Relaxed crystal structures

Hf3Ti (P63/mmc), relaxed in r2SCAN:
{"group": "P6_3/mmc", "cell": {"a": 6.279, "c": 4.931}, "sites": [["Hf", "6h", 0.8302, 0.6604, 0.25], ["Ti", "2c", "1/3", "2/3", 0.25]]}

Ti4N5 (I4/m), relaxed in r2SCAN:
{"group": "I4/m", "cell": {"a": 6.658, "c": 4.13}, "sites": [["Ti", "8h", 0.2109, 0.3967, 0], ["N", "8h", 0.3144, 0.1089, 0], ["N", "2b", 0, 0, 0.5]]}

Hf2Ti (P-6m2), relaxed in r2SCAN:
{"group": "P-6m2", "cell": {"a": 4.839, "c": 3.035}, "sites": [["Hf", "1a", 0, 0, 0], ["Hf", "1d", "1/3", "2/3", 0.5], ["Ti", "1f", "2/3", "1/3", 0.5]]}

HfTi2N (Cmmm), relaxed in r2SCAN:
{"group": "Cmmm", "cell": {"a": 4.596, "b": 8.458, "c": 3.047}, "sites": [["Hf", "2b", 0.5, 0, 0], ["Ti", "4j", 0, 0.1615, 0.5], ["N", "2a", 0, 0, 0]]}

Hf3Ti (P-6m2), relaxed in r2SCAN:
{"group": "P-6m2", "cell": {"a": 3.146, "c": 9.846}, "sites": [["Ti", "1a", 0, 0, 0], ["Hf", "1b", 0, 0, 0.5], ["Hf", "2h", "1/3", "2/3", 0.241]]}

HfTi7 (P-6m2), relaxed in r2SCAN:
{"group": "P-6m2", "cell": {"a": 5.951, "c": 4.683}, "sites": [["Hf", "1a", 0, 0, 0], ["Ti", "3j", 0.4988, 0.5012, 0], ["Ti", "1f", "2/3", "1/3", 0.5], ["Ti", "3k", 0.1704, 0.8296, 0.5]]}

HfTi12 (P63/m), relaxed in r2SCAN:
{"group": "P6_3/m", "cell": {"a": 10.674, "c": 4.665}, "sites": [["Hf", "2c", "1/3", "2/3", 0.25], ["Ti", "6h", 0.5683, 0.5875, 0.25], ["Ti", "6h", 0.1022, 0.7472, 0.25], ["Ti", "6h", 0.8017, 0.5209, 0.25], ["Ti", "6h", 0.8713, 0.8226, 0.25]]}

Ti12N (P-31m), relaxed in r2SCAN:
{"group": "P-31m", "cell": {"a": 5.105, "c": 9.367}, "sites": [["N", "1a", 0, 0, 0], ["Ti", "6k", 0.3268, 0, 0.1304], ["Ti", "6k", 0.6653, 0, 0.3749]]}

HfTi12 (P-6), no spin, relaxed in r2SCAN:
{"group": "P-6", "cell": {"a": 16.571, "c": 2.862}, "sites": [["Hf", "3j", 0.2312, 0.9232, 0], ["Ti", "1a", 0, 0, 0], ["Ti", "3j", 0.7684, 0.0774, 0], ["Ti", "3j", 0.4616, 0.8464, 0], ["Ti", "3j", 0.5394, 0.1547, 0], ["Ti", "1d", "1/3", "2/3", 0.5], ["Ti", "1f", "2/3", "1/3", 0.5], ["Ti", "3k", 0.5619, 0.5863, 0.5], ["Ti", "3k", 0.1004, 0.7402, 0.5], ["Ti", "3k", 0.7941, 0.5117, 0.5], ["Ti", "3k", 0.8743, 0.8207, 0.5], ["Ti", "3k", 0.4363, 0.4099, 0.5], ["Ti", "3k", 0.8938, 0.2559, 0.5], ["Ti", "3k", 0.2072, 0.4901, 0.5], ["Ti", "3k", 0.1294, 0.178, 0.5]]}
